Relaxed point defects in ZnGeN2 (Pna21)

Each is one defect in a periodic cell, named by the atoms that it adds and removes. Nearby atoms may have rearranged, and its site needn't be the most stable one. Unless it was free, the lattice is the bulk crystal's, which may come from another functional.

One interstitial N atom (Ge16N33Zn16, charge -1), loosely relaxed in r2SCAN:
65
Lattice="-5.4466 -6.4248 5.1877 5.4466 -6.4248 5.1877 -5.4466 6.4248 5.1877" pbc="T T T"
Zn -0.46 -0.855 2.62
N -0.359 -3.933 4.468
N -3.107 0.685 4.473
N -3.234 -2.333 4.552
N -0.528 -0.932 4.643
Ge -5.051 -2.291 5.042
Zn -5.004 -5.578 5.17
Zn 0.47 -5.639 5.167
Zn -2.273 -4.006 5.171
Zn 3.242 -4.001 5.195
Ge 0.437 -2.427 5.208
Ge -2.315 -0.838 5.191
Zn -5.006 0.78 5.181
Zn -2.341 2.39 5.241
Ge -5.023 4.03 5.175
N -5.405 -1.981 6.754
N -2.379 -7.161 7.025
N -5.082 3.942 7.042
N 3.11 -7.136 7.081
N 0.389 -2.51 7.072
N -2.357 -0.731 7.061
N -4.923 -5.648 7.202
N 0.564 -5.537 7.181
N -2.131 -4.168 7.187
N 3.285 -4.133 7.235
N -4.906 0.982 7.196
N -2.239 2.316 7.245
Zn -0.456 -7.242 7.629
Zn 2.216 -8.835 7.691
Zn -3.189 -8.837 7.782
Ge -3.143 -5.638 7.766
Ge 2.308 -5.633 7.795
Ge -0.377 -4.05 7.779
N -4.847 -2.788 7.793
Zn -0.452 -0.81 7.786
Zn -6.053 -0.538 7.78
Ge -3.153 0.79 7.798
Ge -5.869 2.446 7.79
Zn -2.956 -2.469 7.869
Ge -5.886 -4.239 7.958
N -0.348 -10.31 9.583
N -0.578 -7.227 9.624
N -3.115 -5.703 9.634
N -0.345 -3.928 9.642
N -8.55 0.725 9.654
N -3.073 0.71 9.665
N -3.241 -8.752 9.814
N -5.905 -4.107 9.82
N -8.695 -2.327 9.792
N -5.998 -0.868 9.764
N -0.512 -0.875 9.81
N -3.15 -2.341 9.894
Ge -5.024 -2.46 10.118
Ge -2.294 -7.221 10.348
Zn -4.972 -5.713 10.447
Zn -2.239 -4.05 10.388
Ge -7.76 -0.807 10.356
Ge -2.279 -0.804 10.407
N -5.096 -2.501 12.094
N -2.47 -7.09 12.209
N -4.957 -5.531 12.437
N -2.196 -4.104 12.411
Zn -3.12 -8.84 12.948
Ge -5.884 -3.98 12.898
Ge -3.192 -5.583 12.979
